Relaxed point defects in BeGeN2 (I-42d)

Each is one defect in a periodic cell, named by the atoms that it adds and removes. Nearby atoms may have rearranged, and its site needn't be the most stable one. Unless it was free, the lattice is the bulk crystal's, which may come from another functional.

Be in place of one N atom (Be25Ge24N47, charge +3), loosely relaxed in r2SCAN:
96
Lattice="-6.2659 -6.2659 -4.2145 6.2659 -6.2659 -4.2145 4.1772 -4.1772 8.4291" pbc="T T T"
Be -0.186 -10.273 -6.008
N -1.043 -11.424 -5.254
N 1.045 -9.493 -5.249
Ge 0.025 -12.542 -4.201
Be 2.101 -10.458 -4.191
Ge 4.169 -8.397 -4.219
Ge 0.01 -8.343 -4.163
Be -2.033 -6.296 -4.22
Be 2.07 -6.294 -4.214
N 3.055 -13.579 -3.168
N 1.152 -11.498 -3.153
N -1.128 -9.414 -3.153
N 3.05 -9.412 -3.151
N -3.022 -7.319 -3.18
N 5.316 -7.313 -3.176
N -1.118 -5.238 -3.155
N 1.154 -7.318 -3.145
N 3.004 -5.265 -3.127
Be 2.106 -12.532 -2.104
Ge 0.012 -10.456 -2.097
Ge 4.197 -10.443 -2.104
Be -2.072 -8.372 -2.088
Be 2.099 -8.366 -2.094
Be 6.285 -8.362 -2.12
Ge 0.017 -6.272 -2.094
Ge 4.172 -6.293 -2.095
Ge -4.102 -6.242 -2.128
Be -2.036 -4.183 -2.082
Be 2.068 -4.195 -2.075
N 1.032 -13.487 -1.07
N -3.125 -9.32 -1.052
N 1.058 -9.321 -1.052
N 5.243 -9.303 -1.058
N 7.323 -7.352 -1.112
N 3.144 -3.231 -1.051
N 3.153 -11.583 -1.044
N -1.032 -7.411 -1.049
N 3.143 -7.416 -1.045
N -3.109 -5.113 -1.044
N 1.051 -5.145 -1.031
N -1.019 -3.242 -1.034
N 3.282 -15.624 -0.869
Be 4.205 -12.393 0.002
Ge 2.102 -10.436 0.003
Ge 6.286 -10.437 -0.016
Be -4.149 -8.361 -0.024
Be 0.026 -8.367 -0.013
Be 4.189 -8.361 -0.002
Ge -2.06 -6.266 -0.006
Ge 2.094 -6.283 0.012
Be 0.022 -4.198 0.021
Be 4.158 -4.182 0.041
Ge 2.091 -2.112 0.016
Be 4.192 -14.522 0.078
N 0.975 -11.513 1.044
N -0.925 -9.438 1.038
N 5.143 -7.317 1.04
N 3.231 -13.651 1.08
N 5.155 -11.482 1.054
N 3.243 -9.41 1.055
N 7.426 -9.397 1.053
N 0.955 -7.33 1.075
N -0.942 -5.254 1.088
N 3.228 -5.237 1.062
N 0.963 -3.146 1.063
Be 8.277 -10.541 2.014
Ge -2.049 -8.369 1.996
Ge 2.072 -12.502 2.145
Ge 6.271 -12.547 2.102
Be 0.016 -10.468 2.105
Be 4.196 -10.442 2.109
Ge 2.117 -8.362 2.104
Ge 6.25 -8.368 2.086
Be 0.057 -6.266 2.113
Be 4.187 -6.277 2.106
Ge 2.098 -4.193 2.111
N 1.096 -9.545 3.146
N -1.045 -11.417 3.16
N 3.171 -11.419 3.158
N 7.323 -11.409 3.154
N 5.239 -9.502 3.159
N 3.148 -7.234 3.168
N 1.054 -5.331 3.172
N 5.231 -5.33 3.16
N -1.074 -7.355 3.299
Ge 4.189 -8.376 4.214
Ge 8.182 -8.365 4.246
Be 2.107 -6.284 4.201
Be 6.255 -6.267 4.211
Ge 4.184 -4.203 4.195
Ge 0.17 -8.508 4.336
N 1.185 -7.314 5.3
N 5.33 -7.331 5.266
N 3.059 -5.225 5.285
Ge 4.187 -6.314 6.306
Be 4.021 -4.424 8.252

Be in place of one N atom (Be25Ge24N47, charge +5), loosely relaxed in r2SCAN:
96
Lattice="-6.2659 -6.2659 -4.2145 6.2659 -6.2659 -4.2145 4.1772 -4.1772 8.4291" pbc="T T T"
Be -0.245 -10.238 -5.967
N -1.044 -11.438 -5.263
N 1.032 -9.509 -5.25
Be 2.083 -10.467 -4.175
Ge 4.16 -8.41 -4.216
Ge -0.002 -8.335 -4.156
Be -2.027 -6.268 -4.21
Be 2.066 -6.296 -4.208
N 3.058 -13.59 -3.153
N 1.148 -11.507 -3.152
N -1.133 -9.415 -3.153
N 3.04 -9.424 -3.155
N -3.041 -7.304 -3.204
N 5.314 -7.328 -3.177
N -1.123 -5.236 -3.154
N 1.15 -7.321 -3.145
N 2.995 -5.272 -3.12
Be 2.099 -12.541 -2.093
Ge 0.015 -10.46 -2.099
Ge 4.181 -10.438 -2.095
Be -2.031 -8.412 -2.065
Be 2.095 -8.369 -2.097
Be 6.267 -8.389 -2.127
Ge 0.024 -6.268 -2.095
Ge 4.169 -6.304 -2.103
Be -2.029 -4.213 -2.08
Be 2.066 -4.194 -2.077
Ge -3.961 -6.479 -1.905
N 1.029 -13.493 -1.069
N 1.052 -9.32 -1.055
N 5.241 -9.311 -1.063
N 3.144 -7.424 -1.051
N 7.29 -7.413 -1.058
N 3.145 -11.589 -1.047
N -3.122 -9.319 -1.042
N -1.031 -7.411 -1.048
N -3.111 -5.136 -1.03
N 1.046 -5.136 -1.035
N -1.03 -3.251 -1.04
N 3.14 -3.23 -1.049
N 3.318 -15.601 -0.809
Be 4.172 -12.352 0.034
Ge 2.088 -10.445 -0.011
Ge 6.277 -10.437 -0.02
Be 0.035 -8.368 -0.019
Be 4.2 -8.365 -0.021
Ge -2.02 -6.282 0.041
Ge 2.109 -6.268 -0.014
Ge 6.268 -6.272 0.035
Be 0.024 -4.187 0.009
Be 4.15 -4.182 0.042
Ge 2.067 -2.124 0
Be 4.125 -14.448 0.062
N 0.964 -11.505 1.043
N -0.923 -9.436 1.039
N 3.264 -9.435 1.026
N 5.133 -7.329 1.043
N 3.219 -13.626 1.091
N 5.153 -11.478 1.058
N 7.417 -9.418 1.068
N 0.969 -7.319 1.062
N -0.935 -5.231 1.091
N 3.233 -5.237 1.059
N 0.962 -3.147 1.066
Be 8.228 -10.589 1.986
Ge -2.068 -8.405 1.997
Ge 2.187 -8.349 2.026
Be 0.117 -6.181 2.028
Ge 6.232 -12.53 2.134
Be -0.002 -10.471 2.087
Be 4.195 -10.443 2.115
Ge 6.241 -8.373 2.095
Be 4.195 -6.272 2.101
Ge 2.112 -4.186 2.102
Ge 2.052 -12.483 2.157
N 1.106 -9.528 3.116
N -1.051 -11.412 3.159
N 3.16 -11.405 3.166
N 7.316 -11.417 3.16
N 5.232 -9.509 3.163
N 3.145 -7.237 3.166
N 1.064 -5.33 3.169
N 5.231 -5.332 3.156
N -1.1 -7.343 3.315
Ge 0.369 -8.189 4.032
Ge 4.195 -8.379 4.216
Be 6.249 -6.269 4.21
Be 2.162 -6.227 4.181
Ge 4.196 -4.209 4.192
Be 2.115 -2.15 4.247
Ge 8.158 -8.365 4.262
N 1.171 -7.312 5.345
N 5.33 -7.331 5.264
N 3.059 -5.227 5.284
Ge 4.183 -6.325 6.303
Be 3.982 -4.462 8.231

Be in place of one N atom (Be25Ge24N47, charge -1), relaxed in r2SCAN:
96
Lattice="-6.2659 -6.2659 -4.2145 6.2659 -6.2659 -4.2145 4.1772 -4.1772 8.4291" pbc="T T T"
Be 0.919 -11.494 -7.38
Be -0.276 -10.375 -6.235
N 1.017 -9.544 -5.316
Be 2.089 -10.494 -4.232
Ge 0.006 -8.371 -4.229
Ge 4.123 -8.413 -4.225
Ge -4.17 -8.316 -4.179
Be -2.072 -6.263 -4.211
N 1.136 -11.512 -3.174
N -1.111 -9.418 -3.163
N 3 -9.438 -3.161
N 5.246 -7.38 -3.175
N 1.137 -7.322 -3.172
N -1.117 -5.221 -3.162
N 3.041 -5.222 -3.167
N 3.06 -13.583 -3.149
N -2.952 -7.368 -3.145
Be 2.091 -12.546 -2.116
Ge 0.019 -10.461 -2.118
Ge 4.175 -10.458 -2.117
Be -2.053 -8.373 -2.102
Be 2.085 -8.364 -2.109
Be 6.276 -8.365 -2.097
Ge -4.115 -6.304 -2.07
Ge 0.008 -6.271 -2.11
Ge 4.185 -6.268 -2.123
Be -2.075 -4.182 -2.113
Be 2.092 -4.168 -2.105
N 1.037 -13.485 -1.055
N 3.123 -11.582 -1.06
N 1.048 -9.315 -1.058
N 5.213 -9.321 -1.065
N 3.133 -7.404 -1.067
N 1.054 -5.127 -1.064
N -1.028 -3.22 -1.056
N -3.108 -9.312 -1.042
N 7.331 -7.486 -0.986
N -1.013 -7.409 -1.043
N -3.063 -5.14 -1.002
N 5.137 -5.146 -0.978
N 3.112 -3.198 -1.045
Ge 2.092 -14.62 0
Be -0.001 -12.525 -0.007
Be 4.185 -12.533 -0.017
Ge 6.257 -10.452 -0.008
Ge -2.06 -10.429 0.01
Ge 2.093 -10.441 -0.003
Be 0.02 -8.352 0.005
Be 4.184 -8.36 -0.017
Be 8.361 -8.376 0.031
Ge -2.053 -6.278 0.025
Ge 2.104 -6.258 -0.012
Ge 6.279 -6.295 -0.022
Be 0.014 -4.164 -0.003
Be 4.147 -4.176 0.037
N 0.921 -11.455 1.047
N 5.128 -11.5 1.046
N 3.252 -9.405 1.028
N 0.983 -7.301 1.038
N 5.128 -7.315 1.049
N -0.921 -5.197 1.049
N 3.155 -13.516 1.059
N -0.94 -9.38 1.066
N 7.38 -9.425 1.059
N 3.212 -5.214 1.069
N 0.963 -3.122 1.057
Ge 6.264 -12.573 2.068
Ge 2.039 -12.483 2.114
Be 4.188 -10.452 2.1
Be 8.319 -10.454 2.074
Be 0.01 -10.397 2.119
Ge 6.264 -8.355 2.102
Ge -2.065 -8.336 2.135
Ge 2.13 -8.344 2.081
Be 4.19 -6.258 2.102
Be 0.02 -6.241 2.088
Ge 2.096 -4.159 2.118
N 1.122 -9.483 3.104
N 9.319 -9.483 3.085
N -1.012 -7.141 3.094
N 3.148 -11.4 3.155
N 7.285 -11.43 3.152
N -1.064 -11.345 3.207
N 5.223 -9.488 3.162
N 3.161 -7.208 3.151
N 1.063 -5.296 3.161
N 5.231 -5.307 3.159
Be 10.165 -10.525 4.12
Be 6.265 -10.454 4.205
Ge 0.068 -8.324 4.177
Ge 4.183 -8.346 4.216
Be 2.121 -6.241 4.212
N 1.219 -7.252 5.252
N 5.319 -7.297 5.273
N 3.072 -5.205 5.269
Ge 4.188 -6.25 6.333

Be in place of one N atom (Be25Ge24N47, charge -3), loosely relaxed in r2SCAN:
96
Lattice="-6.2659 -6.2659 -4.2145 6.2659 -6.2659 -4.2145 4.1772 -4.1772 8.4291" pbc="T T T"
Be 0.577 -11.482 -7.381
Be -0.129 -10.304 -6.101
N 1.017 -9.436 -5.168
N -1.113 -11.378 -5.085
Be 2.062 -10.475 -4.206
Ge 4.124 -8.433 -4.232
Ge -4.196 -8.303 -4.176
Ge -0.015 -8.299 -4.157
Be 2.115 -6.277 -4.196
Be -2.13 -6.249 -4.183
N 3.031 -13.58 -3.168
N 5.278 -7.467 -3.201
N -1.133 -5.225 -3.152
N 1.138 -11.517 -3.127
N -1.134 -9.38 -3.116
N 2.991 -9.439 -3.146
N -3.02 -7.325 -3.122
N 1.142 -7.276 -3.111
N 3.061 -5.239 -3.147
Ge 4.346 -6.207 -2.173
Be 2.091 -12.573 -2.071
Ge 4.161 -10.456 -2.109
Ge 0.013 -10.447 -2.102
Be 6.258 -8.389 -2.095
Be -2.101 -8.338 -2.086
Be 2.117 -8.334 -2.09
Ge -4.337 -6.224 -2.146
Ge -0.002 -6.241 -2.073
Be -2.131 -4.199 -2.126
Be 2.12 -4.186 -2.109
N 3.205 -7.374 -1.074
N -1.053 -3.267 -1.075
N 1.126 -13.552 -0.99
N 3.117 -11.574 -1.046
N -3.129 -9.325 -1.034
N 1.053 -9.299 -1.048
N 5.202 -9.338 -1.046
N 7.283 -7.489 -0.975
N -1.041 -7.389 -1.034
N -3.143 -5.137 -1.042
N 1.065 -5.12 -1.034
N 3.115 -3.199 -1.022
Be 4.168 -12.517 0.006
Ge -2.072 -10.457 0.008
Ge 6.241 -10.464 0.007
Ge 2.084 -10.442 0.01
Be 4.19 -8.354 0.007
Be 8.337 -8.375 0.021
Be 0.006 -8.344 0.001
Ge -2.123 -6.254 -0.01
Ge 2.141 -6.271 -0.018
Ge 6.271 -6.296 0.028
Be 0.004 -4.174 0.004
Ge 2.308 -14.744 0.116
Be 4.144 -4.161 0.075
N -0.946 -9.386 1.037
N 7.379 -9.443 1.049
N 0.976 -7.3 1.033
N -0.959 -5.205 1.037
N 3.193 -13.43 1.121
N 0.909 -11.455 1.05
N 5.12 -11.499 1.064
N 3.226 -9.4 1.053
N 5.149 -7.345 1.107
N 3.213 -5.225 1.099
N 0.956 -3.141 1.064
Be 8.316 -10.489 2.048
Ge 6.237 -12.603 2.087
Ge 2.034 -12.466 2.141
Be 4.179 -10.452 2.116
Be -0.019 -10.423 2.113
Ge 2.069 -8.363 2.118
Ge -2.086 -8.349 2.098
Be -0.016 -6.256 2.082
Be 4.19 -6.287 2.123
Ge 2.077 -4.178 2.128
Ge 6.324 -8.375 2.159
N 9.336 -9.55 2.978
N -1.061 -11.468 3.08
N 7.287 -11.446 3.147
N 1.044 -9.48 3.149
N -1.066 -7.143 3.08
N 3.118 -11.36 3.199
N 5.234 -9.522 3.167
N 3.139 -7.237 3.158
N 1.031 -5.316 3.161
N 5.243 -5.328 3.167
Ge 4.177 -8.391 4.199
Be 2.076 -6.292 4.211
Be 6.31 -6.311 4.214
Ge -0.144 -8.392 4.255
N 5.324 -7.359 5.238
N 1.16 -7.3 5.244
N 3.051 -5.26 5.234
Ge 4.168 -6.334 6.281
Be 4.052 -4.339 8.229

Be in place of one N atom (Be25Ge24N47, charge +2, atomic moments summing to 0.7 μB), loosely relaxed in r2SCAN:
96
Lattice="-6.2659 -6.2659 -4.2145 6.2659 -6.2659 -4.2145 4.1772 -4.1772 8.4291" pbc="T T T"
Be -0.15 -10.287 -6.061
N -1.022 -11.426 -5.268
N 1.048 -9.49 -5.254
Ge 0.04 -12.557 -4.211
Be 2.109 -10.467 -4.202
Ge -4.15 -8.38 -4.183
Ge 4.176 -8.39 -4.221
Ge 0.007 -8.35 -4.17
Be -2.053 -6.302 -4.198
Be 2.073 -6.294 -4.216
N 3.04 -13.573 -3.186
N 1.152 -11.5 -3.156
N -1.117 -9.427 -3.152
N 3.052 -9.403 -3.156
N -2.984 -7.36 -3.154
N 5.326 -7.31 -3.176
N -1.116 -5.24 -3.151
N 1.151 -7.319 -3.15
N 3.014 -5.262 -3.136
Be 2.103 -12.531 -2.112
Ge 0.017 -10.464 -2.098
Ge 4.197 -10.439 -2.11
Be -2.068 -8.381 -2.088
Be 2.1 -8.364 -2.099
Be 6.297 -8.365 -2.105
Ge -4.129 -6.262 -2.134
Ge 0.014 -6.277 -2.09
Ge 4.182 -6.289 -2.099
Be -2.055 -4.194 -2.08
Be 2.076 -4.198 -2.076
N 1.032 -13.487 -1.069
N 3.133 -11.561 -1.054
N 1.056 -9.316 -1.055
N 5.237 -9.306 -1.052
N 7.332 -7.413 -1.067
N 3.152 -3.238 -1.058
N -3.118 -9.335 -1.044
N -1.026 -7.417 -1.041
N 3.145 -7.412 -1.047
N -3.103 -5.125 -1.034
N 1.055 -5.148 -1.033
N -1.019 -3.241 -1.037
N 3.28 -15.619 -0.896
Be 4.244 -14.484 0.045
Be 4.198 -12.378 -0.035
Ge 2.093 -10.428 0.009
Ge 6.287 -10.439 -0.013
Be -4.156 -8.363 -0.023
Be 0.025 -8.366 -0.01
Be 4.185 -8.36 0.005
Ge -2.064 -6.259 -0.014
Ge 2.094 -6.287 0.018
Be 0.021 -4.198 0.02
Be 4.173 -4.188 0.033
N -0.926 -9.435 1.043
N 5.143 -7.316 1.042
N 3.229 -13.632 1.059
N 0.97 -11.506 1.052
N 5.148 -11.479 1.051
N 3.227 -9.401 1.069
N 7.425 -9.407 1.064
N 0.953 -7.331 1.079
N -0.94 -5.24 1.077
N 3.235 -5.241 1.06
N 0.969 -3.151 1.063
Be 8.296 -10.526 2.036
Ge -2.052 -8.34 1.979
Ge 2.08 -12.504 2.138
Ge 6.271 -12.549 2.092
Be 0.012 -10.46 2.123
Be 4.189 -10.44 2.111
Ge 2.089 -8.367 2.135
Ge 6.252 -8.368 2.089
Be 0.017 -6.276 2.129
Be 4.189 -6.283 2.108
Ge 2.102 -4.198 2.112
N -1.034 -11.425 3.172
N 3.168 -11.416 3.16
N 7.322 -11.409 3.154
N 1.063 -9.535 3.184
N 5.236 -9.5 3.162
N -1.103 -7.248 3.191
N 3.145 -7.234 3.173
N 1.057 -5.331 3.174
N 5.233 -5.335 3.164
Ge 4.185 -8.376 4.22
Ge 8.206 -8.363 4.236
Be 2.095 -6.296 4.212
Be 6.257 -6.267 4.215
Ge 4.188 -4.209 4.206
Ge 0.07 -8.528 4.386
N 1.167 -7.331 5.294
N 5.332 -7.332 5.271
N 3.059 -5.232 5.291
Ge 4.191 -6.31 6.315
Be 4.056 -4.391 8.272

Be in place of one N atom (Be25Ge24N47, charge -2, atomic moments summing to 0.7 μB), loosely relaxed in r2SCAN:
96
Lattice="-6.2659 -6.2659 -4.2145 6.2659 -6.2659 -4.2145 4.1772 -4.1772 8.4291" pbc="T T T"
Be 0.756 -11.501 -7.372
Be -0.201 -10.354 -6.173
N 1.007 -9.485 -5.23
N -1.13 -11.397 -5.131
Be 2.068 -10.483 -4.212
Ge 4.122 -8.424 -4.222
Ge -4.19 -8.315 -4.177
Ge -0.009 -8.337 -4.185
Be -2.108 -6.265 -4.196
Be 2.096 -6.281 -4.204
N 5.261 -7.417 -3.183
N -1.135 -5.229 -3.152
N 3.055 -5.231 -3.153
N 3.042 -13.587 -3.147
N 1.132 -11.516 -3.145
N -1.128 -9.402 -3.132
N 2.992 -9.439 -3.147
N -2.989 -7.358 -3.132
N 1.134 -7.297 -3.133
Be 2.086 -12.558 -2.093
Ge 0.009 -10.457 -2.105
Ge 4.164 -10.459 -2.107
Be -2.083 -8.361 -2.089
Be 2.095 -8.351 -2.094
Be 6.266 -8.375 -2.091
Ge -4.211 -6.264 -2.104
Ge -0.005 -6.258 -2.084
Ge 4.259 -6.241 -2.136
Be -2.111 -4.193 -2.111
Be 2.101 -4.18 -2.1
N 3.162 -7.39 -1.069
N -1.047 -3.249 -1.06
N 1.065 -13.515 -1.025
N 3.117 -11.584 -1.048
N -3.125 -9.321 -1.03
N 1.045 -9.311 -1.048
N 5.205 -9.331 -1.05
N 7.308 -7.49 -0.974
N -1.034 -7.403 -1.032
N -3.105 -5.141 -1.009
N 1.054 -5.125 -1.044
N 3.108 -3.204 -1.03
Ge 2.16 -14.657 0.043
Be 4.176 -12.535 -0.001
Ge 6.245 -10.463 0.005
Ge -2.075 -10.446 0.016
Ge 2.084 -10.447 0.008
Be 0.007 -8.351 0.009
Be 4.181 -8.358 -0.003
Be 8.345 -8.378 0.034
Ge -2.092 -6.271 0.018
Ge 2.117 -6.265 -0.01
Ge 6.273 -6.295 0.003
Be 0.003 -4.172 0.006
Be 4.141 -4.172 0.063
N 3.236 -9.405 1.043
N 0.974 -7.303 1.038
N 3.165 -13.488 1.089
N 0.91 -11.462 1.051
N 5.118 -11.505 1.06
N -0.95 -9.388 1.058
N 7.374 -9.438 1.064
N 5.131 -7.329 1.079
N -0.944 -5.205 1.051
N 3.205 -5.22 1.09
N 0.953 -3.134 1.066
Ge 6.245 -12.59 2.088
Ge 2.035 -12.482 2.131
Be 4.177 -10.458 2.111
Be 8.315 -10.472 2.074
Be -0.011 -10.419 2.117
Ge 2.094 -8.358 2.101
Ge 6.28 -8.367 2.128
Ge -2.076 -8.347 2.129
Be -0.001 -6.253 2.092
Be 4.182 -6.274 2.118
Ge 2.08 -4.169 2.131
N -1.072 -11.42 3.137
N 1.082 -9.491 3.124
N 9.322 -9.512 3.057
N -1.037 -7.149 3.096
N 3.129 -11.385 3.18
N 7.282 -11.439 3.159
N 5.222 -9.509 3.168
N 3.142 -7.227 3.159
N 1.042 -5.31 3.166
N 5.229 -5.321 3.169
Be 10.243 -10.572 4.073
Ge -0.03 -8.376 4.225
Ge 4.171 -8.375 4.211
Be 2.09 -6.27 4.218
Be 6.273 -6.285 4.215
N 1.179 -7.28 5.256
N 5.315 -7.337 5.256
N 3.054 -5.235 5.26
Ge 4.172 -6.302 6.309

Be in place of one Ge atom (Be25Ge23N48, charge -2), loosely relaxed in r2SCAN:
96
Lattice="-6.2659 -6.2659 -4.2145 6.2659 -6.2659 -4.2145 4.1772 -4.1772 8.4291" pbc="T T T"
N 0.949 -11.493 -7.374
Be -0.02 -10.491 -6.27
N 1.045 -9.485 -5.267
N -0.988 -11.426 -5.214
Be -2.032 -10.489 -4.232
Be 2.045 -10.5 -4.199
Ge -4.17 -8.352 -4.205
Ge -0.003 -8.367 -4.21
Ge 4.175 -8.347 -4.199
Be -2.101 -6.269 -4.202
Be 6.262 -6.266 -4.205
N 3.05 -13.58 -3.167
N 1.108 -11.547 -3.218
N -1.134 -9.4 -3.155
N 3.042 -9.404 -3.162
N 1.133 -7.306 -3.167
N 5.313 -7.308 -3.161
N -1.13 -5.219 -3.165
N -3.057 -7.298 -3.147
N 3.057 -5.233 -3.149
Be 2.044 -12.517 -2.161
Ge 0.03 -10.515 -2.177
Ge 4.174 -10.442 -2.103
Be -2.089 -8.359 -2.114
Be 2.092 -8.355 -2.107
Be 6.281 -8.31 -2.055
Ge 0.002 -6.266 -2.11
Be -2.098 -4.185 -2.105
Be 2.102 -4.183 -2.109
Ge -4.25 -6.296 -2.042
Ge 4.246 -6.237 -2.044
N 1.043 -13.487 -1.057
N 3.133 -11.582 -1.057
N -3.136 -9.309 -1.058
N 1.033 -9.323 -1.072
N 5.22 -9.316 -1.054
N -1.043 -7.398 -1.057
N 3.132 -7.4 -1.064
N -3.132 -5.134 -1.064
N 1.044 -5.131 -1.055
N -1.048 -3.22 -1.052
N 3.134 -3.221 -1.055
N 7.252 -7.375 -1
Be 0.003 -12.532 -0.015
Be 4.171 -12.536 -0.001
Ge -2.081 -10.445 -0.021
Ge 2.087 -10.438 -0.015
Ge 6.266 -10.432 0.003
Be 0.002 -8.369 -0.019
Be 4.222 -8.299 0.012
Be 8.298 -8.312 -0.02
Ge -2.099 -6.264 -0.007
Ge 2.101 -6.27 -0.008
Be 6.266 -6.267 -0.002
Be 0.001 -4.174 0.003
N 3.222 -13.578 1.05
N 0.956 -7.315 1.047
N 5.158 -7.254 0.995
N 3.216 -5.221 1.049
N 0.956 -11.485 1.051
N 5.134 -11.491 1.053
N -0.955 -9.402 1.05
N 3.222 -9.399 1.052
N 7.4 -9.4 1.057
N -0.956 -5.223 1.052
N 0.952 -3.132 1.053
Ge 6.24 -8.283 2.037
Be 4.224 -6.282 2.048
Ge 2.091 -12.536 2.104
Ge 6.263 -12.535 2.115
Be 0 -10.446 2.103
Be 4.184 -10.435 2.108
Be 8.347 -10.432 2.102
Ge -2.094 -8.354 2.101
Ge 2.093 -8.356 2.105
Be 0 -6.269 2.104
Ge 2.09 -4.176 2.099
N 5.238 -9.474 3.145
N -1.044 -11.399 3.158
N 3.132 -11.398 3.164
N 7.315 -11.398 3.159
N 1.041 -9.489 3.161
N 9.398 -9.488 3.158
N -1.04 -7.228 3.161
N 3.132 -7.22 3.157
N 1.043 -5.31 3.16
N 5.224 -5.317 3.156
Be 6.278 -10.429 4.212
Ge -0.007 -8.369 4.229
Ge 4.187 -8.356 4.198
Ge 8.34 -8.356 4.213
Be 2.09 -6.267 4.208
N 1.133 -7.309 5.267
N 5.311 -7.312 5.266
N 3.046 -5.219 5.262
Ge 4.176 -6.267 6.32

Be in place of one Ge atom (Be25Ge23N48, charge -1, atomic moments summing to 0.7 μB), loosely relaxed in r2SCAN:
96
Lattice="-6.2659 -6.2659 -4.2145 6.2659 -6.2659 -4.2145 4.1772 -4.1772 8.4291" pbc="T T T"
N 0.948 -11.498 -7.373
Be -0.017 -10.5 -6.268
N 1.049 -9.491 -5.268
N -0.981 -11.451 -5.213
Be 2.085 -10.454 -4.26
Ge -4.169 -8.359 -4.21
Ge 0.004 -8.36 -4.213
Ge 4.181 -8.345 -4.21
Be -2.101 -6.269 -4.203
Be 6.265 -6.267 -4.208
N 3.046 -13.579 -3.159
N -1.133 -9.4 -3.165
N 3.046 -9.398 -3.158
N 1.135 -7.305 -3.166
N 5.311 -7.308 -3.157
N -1.132 -5.219 -3.167
N 3.051 -5.227 -3.156
N 1.255 -11.422 -3.091
N -3.056 -7.3 -3.145
Be 2.085 -12.562 -2.113
Ge -0.007 -10.463 -2.128
Ge 4.182 -10.439 -2.103
Be -2.097 -8.354 -2.113
Be 2.095 -8.346 -2.109
Be 6.273 -8.321 -2.068
Ge -4.242 -6.292 -2.054
Ge 0 -6.263 -2.11
Ge 4.215 -6.241 -2.069
Be -2.095 -4.184 -2.111
Be 2.1 -4.18 -2.108
N 1.046 -13.484 -1.061
N -3.138 -9.304 -1.059
N 1.045 -9.31 -1.06
N 5.221 -9.31 -1.051
N -1.045 -7.397 -1.054
N 3.131 -7.401 -1.062
N -3.134 -5.133 -1.066
N 1.042 -5.131 -1.053
N -1.048 -3.222 -1.055
N 3.14 -3.229 -1.056
N 3.137 -11.574 -1.05
N 7.251 -7.368 -0.99
Be 6.085 -6.432 -0.18
Be 0.005 -12.533 -0.009
Be 4.178 -12.548 0.009
Ge 2.093 -10.435 0.002
Ge 6.268 -10.436 0.003
Be -0.006 -8.355 -0.006
Be 4.206 -8.31 0.004
Be 8.292 -8.306 -0.016
Ge -2.099 -6.265 -0.003
Ge 2.096 -6.267 -0.004
Be 0 -4.172 0.002
Be 4.233 -4.238 -0.022
N -0.955 -9.402 1.049
N 0.952 -7.313 1.048
N 5.165 -7.244 0.997
N 3.218 -5.223 1.05
N 3.226 -13.582 1.055
N 0.958 -11.485 1.051
N 5.131 -11.491 1.052
N 3.225 -9.395 1.059
N 7.397 -9.399 1.058
N -0.958 -5.222 1.051
N 0.953 -3.133 1.052
Ge 6.245 -8.295 2.043
Be 4.22 -6.277 2.043
Ge 2.093 -12.538 2.105
Ge 6.266 -12.534 2.106
Be -0.001 -10.448 2.104
Be 4.188 -10.433 2.111
Be 8.344 -10.433 2.1
Ge -2.091 -8.362 2.105
Ge 2.091 -8.351 2.109
Be -0.001 -6.268 2.107
Ge 2.091 -4.176 2.102
N 5.237 -9.472 3.143
N -1.042 -11.402 3.16
N 3.134 -11.397 3.164
N 7.311 -11.398 3.158
N 1.041 -9.491 3.16
N 9.395 -9.493 3.16
N -1.043 -7.228 3.162
N 3.134 -7.217 3.157
N 1.041 -5.312 3.158
N 5.223 -5.318 3.155
Be 6.274 -10.428 4.208
Ge -0.007 -8.37 4.227
Ge 4.186 -8.353 4.2
Ge 8.348 -8.355 4.213
Be 2.091 -6.267 4.205
Ge 4.174 -4.177 4.201
N 1.133 -7.312 5.264
N 5.314 -7.312 5.266
N 3.042 -5.222 5.262
Ge 4.18 -6.267 6.318
